Relaxed point defects in HfO2 (Pca21)

Each is one defect in a periodic cell, named by the atoms that it adds and removes. Nearby atoms may have rearranged, and its site needn't be the most stable one. Unless it was free, the lattice is the bulk crystal's, which may come from another functional.

One interstitial As atom (AsHf32O64, charge -3), loosely relaxed in r2SCAN:
97
Lattice="10.4936 0 0 5.2468 -10.0611 0 5.2468 0 -10.1195" pbc="T T T"
Hf 15.883 -8.897 -10.092
Hf 10.663 -3.909 -10.107
Hf 15.953 -3.863 -10.104
Hf 8.002 -1.161 -10.065
Hf 13.229 -1.204 -10.08
Hf 18.776 -6.346 -9.98
O 10.201 -6.766 -9.563
O 6.323 -0.632 -9.161
O 19.535 -9.772 -8.914
O 17.192 -5.264 -8.906
O 11.996 -5.121 -8.856
O 14.565 -4.763 -8.883
O 14.454 -9.835 -8.772
O 9.198 -4.643 -8.808
O 11.786 -0.253 -8.827
O 13.919 -7.039 -8.405
O 11.229 -2.873 -8.282
O 13.852 -2.128 -8.282
O 16.378 -7.956 -8.247
O 5.945 -2.971 -8.165
O 8.549 -2.12 -8.246
O 8.379 -7.08 -7.956
As 11.204 -8.426 -7.766
Hf 15.677 -6.113 -7.682
Hf 18.155 -8.935 -7.556
Hf 10.261 -6.104 -7.567
Hf 7.694 -3.85 -7.56
Hf 13.019 -3.828 -7.587
Hf 10.327 -1.236 -7.564
Hf 5.126 -1.064 -7.587
Hf 13.615 -8.576 -7.236
O 14.411 -4.877 -6.364
O 9.075 -9.929 -6.291
O 6.493 -5.286 -6.322
O 11.751 -5.232 -6.341
O 9.108 -4.851 -6.281
O 11.759 -0.255 -6.321
O 14.494 -10.017 -6.165
O 6.534 -0.535 -6.113
O 14.979 -7.365 -6.007
O 12.455 -2.908 -5.751
O 9.829 -2.254 -5.762
O 4.544 -2.24 -5.756
O 7.194 -7.959 -5.698
O 7.263 -2.998 -5.656
O 12.6 -7.975 -5.474
O 9.869 -7.135 -5.502
Hf 10.799 -8.937 -5.08
Hf 13.295 -6.13 -5.074
Hf 5.477 -3.861 -5.073
Hf 16.004 -8.968 -5.005
Hf 8.091 -6.26 -5.036
Hf 10.686 -3.9 -5.038
Hf 8.047 -1.236 -4.957
Hf 13.353 -1.232 -5.036
O 9.363 -9.886 -3.776
O 6.672 -5.241 -3.802
O 11.937 -5.222 -3.805
O 9.298 -4.84 -3.768
O 14.551 -4.816 -3.819
O 11.978 -0.207 -3.828
O 14.618 -9.884 -3.704
O 6.759 -0.17 -3.678
O 13.862 -7.148 -3.447
O 6.02 -7.868 -3.338
O 11.239 -2.874 -3.25
O 5.971 -2.849 -3.251
O 8.564 -7.186 -3.167
O 3.354 -2.177 -3.191
O 8.603 -2.235 -3.205
O 11.269 -7.896 -3.097
Hf 5.057 -6.24 -2.595
Hf 7.724 -8.91 -2.535
Hf 10.332 -6.229 -2.516
Hf 7.696 -3.9 -2.528
Hf 12.955 -3.875 -2.485
Hf 5.128 -1.162 -2.488
Hf 10.324 -1.227 -2.473
Hf 13.082 -8.757 -2.413
O 14.692 -7.679 -1.367
O 1.205 -0.133 -1.385
O 6.425 -5.244 -1.296
O 11.647 -5.16 -1.321
O 3.85 -4.949 -1.262
O 9.036 -4.873 -1.266
O 9.009 -0.028 -1.258
O 9.07 -9.878 -1.222
O 6.43 -0.175 -1.198
O 7.104 -7.869 -0.772
O 9.773 -7.208 -0.705
O 1.95 -2.86 -0.713
O 7.142 -2.893 -0.725
O 9.778 -2.258 -0.713
O 4.558 -2.21 -0.688
O 12.387 -7.906 -0.535
Hf 5.34 -8.865 -0.084
Hf 7.999 -6.192 -0.044

One interstitial As atom (AsHf32O64, charge -1), loosely relaxed in r2SCAN:
97
Lattice="10.4936 0 0 5.2468 -10.0611 0 5.2468 0 -10.1195" pbc="T T T"
Hf 13.15 -6.254 -10.1
Hf 18.556 -6.249 -10.104
Hf 10.673 -3.858 -10.079
Hf 15.901 -3.852 -10.098
Hf 8.013 -1.183 -10.083
O 6.318 -0.698 -9.189
O 11.029 -7.144 -9.127
O 19.565 -9.834 -8.941
O 17.171 -5.252 -8.853
O 12.02 -5.003 -8.852
O 11.795 -0.228 -8.873
O 14.45 -9.835 -8.76
O 9.262 -4.813 -8.841
O 14.569 -4.777 -8.847
O 16.384 -7.924 -8.271
O 13.852 -7.031 -8.327
O 11.218 -2.849 -8.264
O 8.577 -2.172 -8.288
O 13.833 -2.139 -8.319
O 8.523 -7.175 -8.227
O 5.915 -2.985 -8.175
As 11.275 -8.461 -7.825
Hf 18.168 -8.931 -7.617
Hf 15.641 -6.102 -7.643
Hf 7.689 -3.846 -7.571
Hf 13.026 -3.822 -7.563
Hf 10.345 -1.223 -7.576
Hf 5.084 -1.128 -7.646
Hf 10.243 -6.115 -7.485
Hf 13.669 -8.593 -7.162
O 11.807 -0.254 -6.356
O 9.115 -9.884 -6.331
O 6.475 -5.263 -6.288
O 11.741 -5.255 -6.302
O 14.391 -4.876 -6.312
O 9.065 -4.835 -6.287
O 6.595 -0.244 -6.341
O 14.566 -10.035 -6.152
O 14.971 -7.372 -5.957
O 7.195 -7.918 -5.761
O 9.812 -2.263 -5.763
O 4.57 -2.192 -5.78
O 7.197 -2.904 -5.73
O 12.452 -2.906 -5.723
O 9.817 -7.107 -5.568
O 12.571 -7.961 -5.436
Hf 10.715 -8.881 -5.056
Hf 13.353 -1.208 -5.075
Hf 16.042 -8.965 -5.009
Hf 8.041 -6.224 -4.998
Hf 13.291 -6.134 -4.989
Hf 5.449 -3.852 -5.048
Hf 10.682 -3.89 -5.013
Hf 8.05 -1.22 -5.015
O 11.948 -0.223 -3.854
O 9.327 -9.891 -3.801
O 6.669 -5.215 -3.761
O 11.922 -5.227 -3.751
O 9.292 -4.845 -3.751
O 14.55 -4.84 -3.787
O 6.689 -0.191 -3.777
O 14.562 -9.871 -3.743
O 5.983 -7.88 -3.314
O 13.83 -7.169 -3.284
O 5.956 -2.858 -3.25
O 8.56 -7.201 -3.199
O 11.21 -2.886 -3.224
O 3.339 -2.182 -3.222
O 8.568 -2.214 -3.25
O 11.179 -7.92 -3.147
Hf 7.735 -8.929 -2.554
Hf 12.972 -8.851 -2.518
Hf 5.057 -6.24 -2.523
Hf 10.288 -6.233 -2.467
Hf 7.698 -3.882 -2.494
Hf 12.952 -3.852 -2.478
Hf 5.096 -1.187 -2.507
Hf 10.303 -1.217 -2.526
O 1.216 -0.189 -1.414
O 14.293 -9.97 -1.293
O 6.451 -0.186 -1.265
O 9.088 -9.887 -1.24
O 6.393 -5.258 -1.229
O 11.68 -5.232 -1.236
O 3.826 -4.886 -1.243
O 9.014 -4.891 -1.234
O 14.834 -7.384 -0.971
O 7.161 -7.955 -0.839
O 9.745 -2.234 -0.756
O 12.349 -7.907 -0.661
O 9.736 -7.212 -0.669
O 1.929 -2.888 -0.697
O 7.127 -2.866 -0.742
O 4.546 -2.192 -0.707
Hf 5.387 -8.969 -0.119
Hf 10.622 -8.903 0
Hf 7.989 -1.173 -0.012

One interstitial As atom (AsHf32O64, charge +1), loosely relaxed in r2SCAN:
97
Lattice="10.4936 0 0 5.2468 -10.0611 0 5.2468 0 -10.1195" pbc="T T T"
Hf 8.032 -1.157 -10.081
Hf 13.239 -1.154 -10.097
O 19.688 -9.801 -8.866
O 17.128 -5.184 -8.883
O 11.866 -5.136 -8.9
O 9.237 -4.803 -8.873
O 14.512 -4.666 -8.899
O 6.407 -0.253 -8.924
O 14.569 -9.882 -8.817
O 11.88 -0.136 -8.839
O 11.05 -7.644 -8.702
O 8.438 -7.155 -8.288
O 13.743 -6.852 -8.316
O 11.199 -2.867 -8.327
O 8.551 -2.132 -8.282
O 13.759 -2.131 -8.282
O 16.186 -7.904 -8.206
O 5.94 -2.886 -8.246
Hf 15.626 -5.954 -7.668
As 11.688 -8.955 -7.583
Hf 18.197 -8.905 -7.552
Hf 10.244 -6.111 -7.603
Hf 12.943 -3.874 -7.603
Hf 7.7 -3.813 -7.556
Hf 4.978 -1.211 -7.553
Hf 10.365 -1.265 -7.541
Hf 14.161 -8.479 -7.34
O 11.707 -5.263 -6.351
O 9.033 -9.945 -6.297
O 6.476 -5.25 -6.328
O 9.084 -4.872 -6.334
O 14.356 -4.875 -6.347
O 11.739 -0.243 -6.304
O 14.484 -10.019 -6.157
O 6.463 -0.58 -6.122
O 15.042 -7.301 -5.88
O 9.802 -7.241 -5.83
O 12.393 -2.909 -5.779
O 4.478 -2.272 -5.771
O 9.782 -2.286 -5.802
O 12.535 -7.951 -5.681
O 7.178 -7.933 -5.725
O 7.226 -3 -5.683
Hf 10.693 -8.968 -5.083
Hf 8.067 -6.241 -5.055
Hf 13.272 -6.192 -5.042
Hf 5.438 -3.877 -5.04
Hf 10.67 -3.912 -5.049
Hf 8.042 -1.254 -4.998
Hf 13.29 -1.245 -5.037
Hf 16.018 -8.973 -4.928
O 9.322 -9.911 -3.789
O 6.657 -5.263 -3.799
O 11.917 -5.238 -3.796
O 9.292 -4.885 -3.803
O 14.524 -4.856 -3.813
O 11.943 -0.216 -3.776
O 14.564 -9.909 -3.724
O 6.7 -0.191 -3.727
O 11.2 -7.895 -3.251
O 8.597 -7.226 -3.259
O 13.847 -7.215 -3.301
O 5.968 -7.91 -3.215
O 5.948 -2.871 -3.247
O 11.205 -2.883 -3.246
O 3.338 -2.188 -3.214
O 8.594 -2.222 -3.208
Hf 5.062 -6.202 -2.551
Hf 7.74 -8.896 -2.516
Hf 12.946 -8.873 -2.543
Hf 10.321 -6.229 -2.515
Hf 7.69 -3.889 -2.536
Hf 12.947 -3.86 -2.523
Hf 5.091 -1.188 -2.511
Hf 10.321 -1.225 -2.5
O 14.289 -9.892 -1.27
O 6.429 -5.215 -1.285
O 11.702 -5.206 -1.272
O 3.836 -4.821 -1.278
O 9.066 -4.842 -1.286
O 1.22 -0.197 -1.296
O 9.088 -9.855 -1.228
O 6.452 -0.19 -1.246
O 7.136 -7.88 -0.788
O 4.433 -7.214 -0.831
O 12.36 -7.872 -0.703
O 9.751 -7.195 -0.696
O 1.915 -2.825 -0.708
O 7.141 -2.848 -0.737
O 4.518 -2.136 -0.685
O 9.771 -2.138 -0.68
Hf 5.313 -8.907 -0.178
Hf 7.967 -6.18 -0.05
Hf 10.661 -8.899 -0.043
Hf 13.265 -6.187 -0.019
Hf 5.409 -3.843 -0.026
Hf 10.664 -3.812 -0.028

One interstitial As atom (AsHf32O64, charge +3), loosely relaxed in r2SCAN:
97
Lattice="10.4936 0 0 5.2468 -10.0611 0 5.2468 0 -10.1195" pbc="T T T"
Hf 10.652 -3.857 -10.092
Hf 15.889 -3.935 -10.078
Hf 8.04 -1.203 -10.113
Hf 15.897 -8.88 -10.046
Hf 13.224 -1.227 -10.035
As 10.672 -8.997 -9.244
O 11.846 -5.305 -8.859
O 17.138 -5.25 -8.86
O 14.494 -4.891 -8.852
O 9.229 -4.837 -8.863
O 11.948 -0.18 -8.802
O 6.679 -0.135 -8.787
O 14.564 -9.898 -8.733
O 19.842 -9.978 -8.628
O 8.678 -7.302 -8.399
O 16.465 -7.885 -8.274
O 13.797 -7.263 -8.34
O 5.943 -2.901 -8.306
O 11.204 -2.889 -8.309
O 8.544 -2.166 -8.298
O 13.82 -2.224 -8.249
O 11.204 -8.005 -7.928
Hf 15.555 -6.223 -7.57
Hf 10.268 -6.139 -7.558
Hf 7.693 -3.877 -7.618
Hf 12.938 -3.92 -7.577
Hf 18.169 -8.877 -7.499
Hf 10.346 -1.232 -7.534
Hf 13.125 -8.907 -7.403
Hf 5.073 -1.361 -7.391
O 11.72 -5.262 -6.321
O 6.473 -5.233 -6.347
O 14.337 -4.871 -6.325
O 9.092 -4.847 -6.35
O 6.481 -0.228 -6.294
O 11.68 -0.196 -6.297
O 9.059 -9.889 -6.212
O 14.362 -9.908 -6.12
O 7.144 -7.849 -5.786
O 9.772 -7.198 -5.786
O 15.013 -7.238 -5.795
O 7.118 -2.852 -5.833
O 12.402 -2.868 -5.793
O 9.757 -2.226 -5.776
O 12.463 -7.932 -5.664
O 4.515 -2.213 -5.679
Hf 10.676 -8.889 -5.074
Hf 8.058 -6.195 -5.064
Hf 5.435 -3.901 -5.091
Hf 10.685 -3.888 -5.084
Hf 15.964 -8.887 -5.01
Hf 13.286 -6.223 -5.022
Hf 8.012 -1.269 -5.033
Hf 13.265 -1.19 -4.992
O 17.377 -10.007 -3.858
O 6.65 -5.184 -3.824
O 11.894 -5.227 -3.783
O 9.275 -4.803 -3.8
O 14.461 -4.747 -3.841
O 6.753 -0.196 -3.774
O 9.454 -9.906 -3.719
O 14.812 -9.756 -3.45
O 11.183 -7.867 -3.26
O 8.635 -7.173 -3.321
O 5.959 -2.883 -3.269
O 11.231 -2.843 -3.334
O 5.998 -7.713 -3.225
O 13.877 -7.202 -3.182
O 8.57 -2.181 -3.247
O 3.307 -2.126 -3.167
Hf 7.997 -8.88 -2.551
Hf 5.044 -5.913 -2.584
Hf 12.792 -8.865 -2.504
Hf 10.329 -6.168 -2.534
Hf 7.699 -3.873 -2.514
Hf 12.916 -3.822 -2.521
Hf 5.12 -1.242 -2.469
Hf 10.282 -1.422 -2.388
Hf 15.725 -8.652 -1.617
O 1.217 -0.235 -1.389
O 6.456 -5.154 -1.279
O 11.703 -5.21 -1.261
O 9.071 -4.868 -1.264
O 3.826 -4.732 -1.282
O 9.087 -9.891 -1.168
O 14.168 -9.927 -1.165
O 6.39 -0.162 -1.223
O 7.13 -7.851 -0.89
O 9.746 -7.253 -0.767
O 4.516 -7.011 -0.829
O 12.361 -7.863 -0.708
O 7.113 -2.822 -0.744
O 12.322 -2.822 -0.74
O 4.511 -2.177 -0.664
O 9.714 -2.248 -0.659
Hf 8.016 -6.259 -0.028
Hf 13.272 -6.199 -0.022

One interstitial As atom (AsHf32O64, charge +5), loosely relaxed in r2SCAN:
97
Lattice="10.4936 0 0 5.2468 -10.0611 0 5.2468 0 -10.1195" pbc="T T T"
Hf 10.55 -9.138 -10.097
Hf 18.553 -6.216 -10.065
Hf 13.301 -1.247 -10.109
Hf 16.131 -3.77 -10.022
As 11.304 -6.379 -9.941
Hf 14.089 -6.261 -9.898
O 10.018 -5.401 -9.102
O 12.452 -5.275 -9.055
O 7.29 -4.83 -8.909
O 14.564 -9.92 -8.825
O 19.759 -9.945 -8.802
O 15.207 -5.106 -8.755
O 11.929 -0.254 -8.82
O 6.654 -0.095 -8.843
O 11.224 -7.657 -8.615
O 16.527 -7.829 -8.464
O 8.742 -2.309 -8.52
O 13.898 -2.309 -8.372
O 11.231 -2.91 -8.327
O 6.07 -2.71 -8.269
O 8.624 -7.274 -8.245
O 14.003 -7.328 -8.146
Hf 12.985 -8.933 -7.552
Hf 18.135 -8.889 -7.576
Hf 10.339 -1.191 -7.574
Hf 12.949 -3.822 -7.493
Hf 5.031 -1.19 -7.501
Hf 7.737 -3.625 -7.368
Hf 10.282 -6.47 -7.165
Hf 15.723 -6.454 -7.199
O 11.622 -5.139 -6.362
O 9.035 -4.956 -6.404
O 9.009 -9.865 -6.29
O 14.282 -9.884 -6.288
O 6.41 -5.073 -6.26
O 14.247 -4.942 -6.332
O 6.44 -0.157 -6.303
O 11.639 -0.152 -6.277
O 12.028 -7.683 -6.097
O 17.329 -7.665 -5.981
O 9.581 -2.287 -5.94
O 12.306 -2.786 -5.84
O 4.424 -2.187 -5.802
O 9.505 -7.337 -5.584
O 14.817 -7.3 -5.572
O 7.034 -2.755 -5.647
Hf 13.144 -6.19 -5.06
Hf 10.598 -3.813 -5.067
Hf 10.617 -8.957 -4.989
Hf 7.901 -6.144 -4.991
Hf 5.327 -3.785 -4.987
Hf 13.212 -1.153 -5.019
Hf 8.005 -1.14 -4.97
Hf 15.869 -8.938 -4.945
O 9.209 -9.826 -3.761
O 11.816 -5.186 -3.814
O 9.191 -4.792 -3.84
O 14.402 -4.813 -3.838
O 6.599 -0.176 -3.781
O 11.894 -0.133 -3.752
O 14.498 -9.897 -3.739
O 6.555 -5.192 -3.722
O 11.246 -7.838 -3.358
O 11.184 -2.81 -3.344
O 3.324 -2.179 -3.298
O 5.961 -7.839 -3.242
O 13.759 -7.182 -3.202
O 8.523 -7.125 -3.21
O 5.92 -2.86 -3.183
O 8.573 -2.182 -3.207
Hf 4.958 -6.151 -2.675
Hf 10.333 -6.154 -2.602
Hf 5.033 -1.153 -2.562
Hf 12.92 -8.878 -2.49
Hf 7.727 -8.82 -2.526
Hf 7.703 -3.851 -2.489
Hf 12.914 -3.853 -2.53
Hf 10.335 -1.208 -2.485
O 3.758 -4.853 -1.259
O 6.475 -0.239 -1.274
O 1.228 -0.076 -1.258
O 14.325 -9.901 -1.232
O 9.049 -9.809 -1.237
O 6.22 -5.22 -1.204
O 11.691 -5.225 -1.227
O 9.122 -4.838 -1.23
O 9.98 -7.375 -0.925
O 1.911 -2.727 -0.848
O 4.493 -2.064 -0.799
O 12.527 -7.948 -0.696
O 4.712 -7.243 -0.721
O 7.121 -2.883 -0.724
O 9.83 -2.16 -0.685
O 7.249 -7.524 -0.563
Hf 10.754 -9.004 -0.002
Hf 5.351 -3.598 0
Hf 2.796 -1.111 -0.01

One interstitial As atom (AsHf32O64, charge -2, atomic moments summing to 0.8 μB), loosely relaxed in r2SCAN:
97
Lattice="10.4936 0 0 5.2468 -10.0611 0 5.2468 0 -10.1195" pbc="T T T"
Hf 15.88 -8.904 -10.095
Hf 10.67 -3.9 -10.103
Hf 15.943 -3.873 -10.114
Hf 8.008 -1.171 -10.067
Hf 13.221 -1.208 -10.089
Hf 18.811 -6.391 -9.945
O 10.251 -6.932 -9.439
O 6.317 -0.638 -9.16
O 19.537 -9.793 -8.914
O 17.199 -5.277 -8.911
O 11.984 -5.139 -8.851
O 14.56 -4.769 -8.88
O 14.449 -9.842 -8.768
O 9.227 -4.697 -8.795
O 11.782 -0.26 -8.839
O 13.917 -7.042 -8.402
O 11.228 -2.88 -8.284
O 8.563 -2.14 -8.258
O 13.843 -2.136 -8.288
O 16.37 -7.964 -8.241
O 5.931 -2.978 -8.173
O 8.373 -7.077 -7.913
As 11.207 -8.376 -7.828
Hf 15.679 -6.111 -7.681
Hf 18.148 -8.938 -7.551
Hf 7.685 -3.852 -7.574
Hf 13.012 -3.841 -7.591
Hf 10.336 -1.238 -7.566
Hf 5.1 -1.097 -7.611
Hf 10.243 -6.066 -7.496
Hf 13.634 -8.575 -7.226
O 14.411 -4.864 -6.354
O 9.105 -9.901 -6.294
O 6.487 -5.265 -6.314
O 11.746 -5.209 -6.325
O 9.084 -4.815 -6.26
O 6.584 -0.356 -6.256
O 11.779 -0.254 -6.327
O 14.524 -10.007 -6.164
O 14.97 -7.368 -6.011
O 12.469 -2.897 -5.751
O 4.579 -2.193 -5.756
O 9.834 -2.238 -5.754
O 7.191 -7.955 -5.689
O 7.227 -2.927 -5.699
O 12.554 -7.938 -5.528
O 9.874 -7.102 -5.496
Hf 13.297 -6.118 -5.066
Hf 5.471 -3.845 -5.065
Hf 16.013 -8.966 -4.997
Hf 10.768 -8.907 -5.043
Hf 8.074 -6.25 -5.025
Hf 10.691 -3.877 -5.015
Hf 8.049 -1.209 -4.986
Hf 13.356 -1.22 -5.039
O 9.35 -9.876 -3.768
O 6.676 -5.227 -3.799
O 11.945 -5.222 -3.796
O 9.301 -4.835 -3.758
O 14.554 -4.816 -3.803
O 11.971 -0.207 -3.832
O 14.601 -9.878 -3.706
O 6.732 -0.175 -3.733
O 13.869 -7.17 -3.461
O 6.019 -7.87 -3.325
O 8.561 -7.189 -3.172
O 5.971 -2.853 -3.245
O 11.248 -2.878 -3.239
O 3.353 -2.181 -3.2
O 8.595 -2.23 -3.237
O 11.27 -7.903 -3.107
Hf 5.058 -6.239 -2.594
Hf 7.727 -8.912 -2.53
Hf 10.328 -6.225 -2.513
Hf 7.702 -3.894 -2.524
Hf 12.963 -3.884 -2.465
Hf 5.118 -1.17 -2.493
Hf 10.316 -1.239 -2.494
Hf 13.085 -8.757 -2.413
O 1.215 -0.172 -1.396
O 14.696 -7.657 -1.338
O 6.415 -5.261 -1.282
O 11.633 -5.155 -1.328
O 9.027 -4.884 -1.261
O 9.021 -0.023 -1.26
O 9.074 -9.887 -1.219
O 3.855 -4.981 -1.227
O 6.442 -0.174 -1.224
O 7.1 -7.9 -0.764
O 9.769 -7.22 -0.71
O 1.956 -2.875 -0.696
O 7.141 -2.9 -0.724
O 9.769 -2.265 -0.733
O 4.556 -2.216 -0.698
O 12.391 -7.909 -0.525
Hf 5.336 -8.946 -0.118
Hf 7.992 -6.209 -0.044

One interstitial As atom (AsHf32O64, atomic moments summing to 0.8 μB), loosely relaxed in r2SCAN:
97
Lattice="10.4936 0 0 5.2468 -10.0611 0 5.2468 0 -10.1195" pbc="T T T"
Hf 13.346 -6.193 -10.118
Hf 18.53 -6.19 -10.08
Hf 10.713 -3.856 -10.038
As 10.986 -7.239 -9.225
O 19.784 -9.854 -8.961
O 12.2 -4.865 -8.957
O 14.536 -9.848 -8.906
O 11.908 -0.172 -8.91
O 6.644 -0.131 -8.937
O 17.199 -5.196 -8.845
O 14.668 -4.871 -8.842
O 9.276 -4.727 -8.756
O 13.844 -2.128 -8.368
O 16.421 -7.888 -8.324
O 13.76 -7.192 -8.273
O 5.962 -2.816 -8.324
O 11.206 -2.783 -8.273
O 8.56 -2.096 -8.282
O 8.503 -7.152 -8.214
Hf 18.179 -8.889 -7.627
Hf 15.599 -6.193 -7.57
Hf 7.68 -3.796 -7.592
Hf 5.087 -1.122 -7.64
Hf 10.332 -1.133 -7.613
Hf 12.979 -8.913 -7.542
Hf 13.025 -3.759 -7.54
O 11.136 -7.927 -7.344
Hf 10.12 -6.093 -7.237
O 14.363 -9.854 -6.369
O 9.113 -9.834 -6.399
O 6.519 -0.249 -6.366
O 11.733 -0.166 -6.385
O 6.425 -5.183 -6.313
O 11.686 -5.174 -6.31
O 14.322 -4.829 -6.305
O 8.969 -4.758 -6.199
O 4.513 -2.167 -5.864
O 7.174 -7.882 -5.794
O 15.068 -7.167 -5.766
O 7.137 -2.836 -5.77
O 9.805 -2.132 -5.756
O 12.4 -2.817 -5.731
O 12.608 -8.012 -5.47
O 9.721 -7.082 -5.475
Hf 15.917 -8.881 -5.095
Hf 10.727 -8.833 -5.147
Hf 5.4 -3.813 -5.066
Hf 8.033 -1.156 -5.091
Hf 13.316 -1.134 -5.088
Hf 13.319 -6.191 -5.011
Hf 10.67 -3.807 -5.003
Hf 7.941 -6.198 -4.95
O 9.31 -9.85 -3.878
O 14.517 -9.86 -3.864
O 11.88 -0.199 -3.887
O 6.617 -5.186 -3.759
O 11.921 -5.212 -3.78
O 14.54 -4.821 -3.773
O 6.639 -0.191 -3.838
O 9.273 -4.807 -3.747
O 5.964 -7.89 -3.309
O 5.958 -2.837 -3.274
O 3.342 -2.158 -3.268
O 8.582 -2.191 -3.293
O 11.163 -7.894 -3.214
O 8.531 -7.133 -3.158
O 13.844 -7.146 -3.188
O 11.228 -2.901 -3.209
Hf 10.304 -1.224 -2.662
Hf 7.755 -8.907 -2.617
Hf 12.918 -8.85 -2.612
Hf 5.1 -1.146 -2.568
Hf 5.102 -6.203 -2.535
Hf 10.328 -6.181 -2.531
Hf 12.998 -3.867 -2.495
Hf 7.693 -3.85 -2.513
O 14.299 -9.943 -1.417
O 1.357 -0.393 -1.438
O 9.145 -9.87 -1.322
O 11.727 -5.225 -1.256
O 6.479 -0.161 -1.314
O 6.467 -5.248 -1.244
O 3.872 -4.895 -1.214
O 9.103 -4.782 -1.245
O 7.24 -7.998 -0.897
O 4.563 -7.325 -0.79
O 7.159 -2.813 -0.784
O 12.456 -7.882 -0.713
O 9.827 -7.167 -0.703
O 1.992 -2.911 -0.671
O 4.581 -2.173 -0.724
O 9.845 -2.106 -0.73
Hf 5.419 -9.278 -0.295
Hf 8.015 -1.169 -0.058
Hf 10.683 -8.874 -0.046
Hf 10.688 -3.841 -0.007
Hf 2.874 -1.189 -0.038

One interstitial As atom (AsHf32O64, charge +2, atomic moments summing to 0.8 μB), loosely relaxed in r2SCAN:
97
Lattice="10.4936 0 0 5.2468 -10.0611 0 5.2468 0 -10.1195" pbc="T T T"
Hf 8.048 -1.173 -10.09
Hf 13.229 -1.16 -10.111
O 19.7 -9.838 -8.857
O 11.831 -5.19 -8.9
O 17.128 -5.179 -8.892
O 9.226 -4.802 -8.873
O 14.494 -4.671 -8.913
O 6.415 -0.27 -8.893
O 14.62 -9.898 -8.836
O 11.895 -0.129 -8.844
O 11.02 -7.766 -8.555
O 8.441 -7.157 -8.294
O 13.727 -6.849 -8.281
O 5.92 -2.904 -8.261
O 11.182 -2.889 -8.336
O 13.722 -2.158 -8.289
O 8.548 -2.123 -8.281
O 16.206 -7.871 -8.231
Hf 15.629 -5.904 -7.668
As 11.885 -9.047 -7.574
Hf 10.237 -6.121 -7.601
Hf 12.909 -3.904 -7.605
Hf 7.704 -3.81 -7.567
Hf 4.92 -1.275 -7.587
Hf 18.202 -8.899 -7.548
Hf 10.372 -1.287 -7.533
Hf 14.327 -8.457 -7.389
O 9.044 -9.916 -6.31
O 11.697 -5.256 -6.349
O 6.476 -5.213 -6.326
O 9.075 -4.863 -6.334
O 14.351 -4.856 -6.347
O 11.719 -0.22 -6.299
O 14.44 -10 -6.17
O 6.405 -0.43 -6.222
O 15.063 -7.29 -5.873
O 9.794 -7.24 -5.825
O 12.384 -2.891 -5.795
O 9.777 -2.271 -5.789
O 4.486 -2.239 -5.771
O 7.174 -7.922 -5.724
O 12.469 -7.942 -5.682
O 7.187 -2.918 -5.725
Hf 8.055 -6.232 -5.051
Hf 13.269 -6.204 -5.052
Hf 10.648 -8.911 -5.012
Hf 5.43 -3.863 -5.032
Hf 10.669 -3.907 -5.043
Hf 8.05 -1.239 -4.996
Hf 13.285 -1.228 -5.043
Hf 16.021 -8.962 -4.897
O 9.303 -9.908 -3.776
O 6.653 -5.253 -3.805
O 11.915 -5.247 -3.803
O 9.286 -4.881 -3.805
O 14.519 -4.86 -3.816
O 6.685 -0.196 -3.77
O 11.947 -0.211 -3.759
O 14.566 -9.914 -3.723
O 8.595 -7.227 -3.256
O 13.85 -7.227 -3.305
O 5.974 -7.906 -3.19
O 11.189 -7.908 -3.218
O 5.952 -2.872 -3.25
O 11.203 -2.887 -3.243
O 3.338 -2.196 -3.237
O 8.593 -2.213 -3.223
Hf 12.955 -8.887 -2.552
Hf 7.735 -8.887 -2.483
Hf 5.06 -6.197 -2.545
Hf 10.317 -6.216 -2.512
Hf 7.691 -3.885 -2.537
Hf 12.95 -3.865 -2.534
Hf 5.079 -1.202 -2.519
Hf 10.329 -1.227 -2.49
O 14.293 -9.885 -1.266
O 6.445 -5.225 -1.292
O 11.71 -5.214 -1.278
O 3.839 -4.829 -1.283
O 9.08 -4.839 -1.292
O 1.219 -0.198 -1.271
O 6.462 -0.208 -1.272
O 9.097 -9.863 -1.231
O 4.465 -7.202 -0.79
O 7.135 -7.89 -0.725
O 12.382 -7.884 -0.716
O 9.752 -7.199 -0.695
O 7.139 -2.862 -0.736
O 1.914 -2.828 -0.717
O 4.513 -2.153 -0.7
O 9.766 -2.139 -0.679
Hf 5.308 -8.914 -0.143
Hf 10.686 -8.907 -0.076
Hf 7.983 -6.177 -0.047
Hf 13.267 -6.192 -0.021
Hf 5.404 -3.863 -0.036
Hf 10.665 -3.819 -0.05
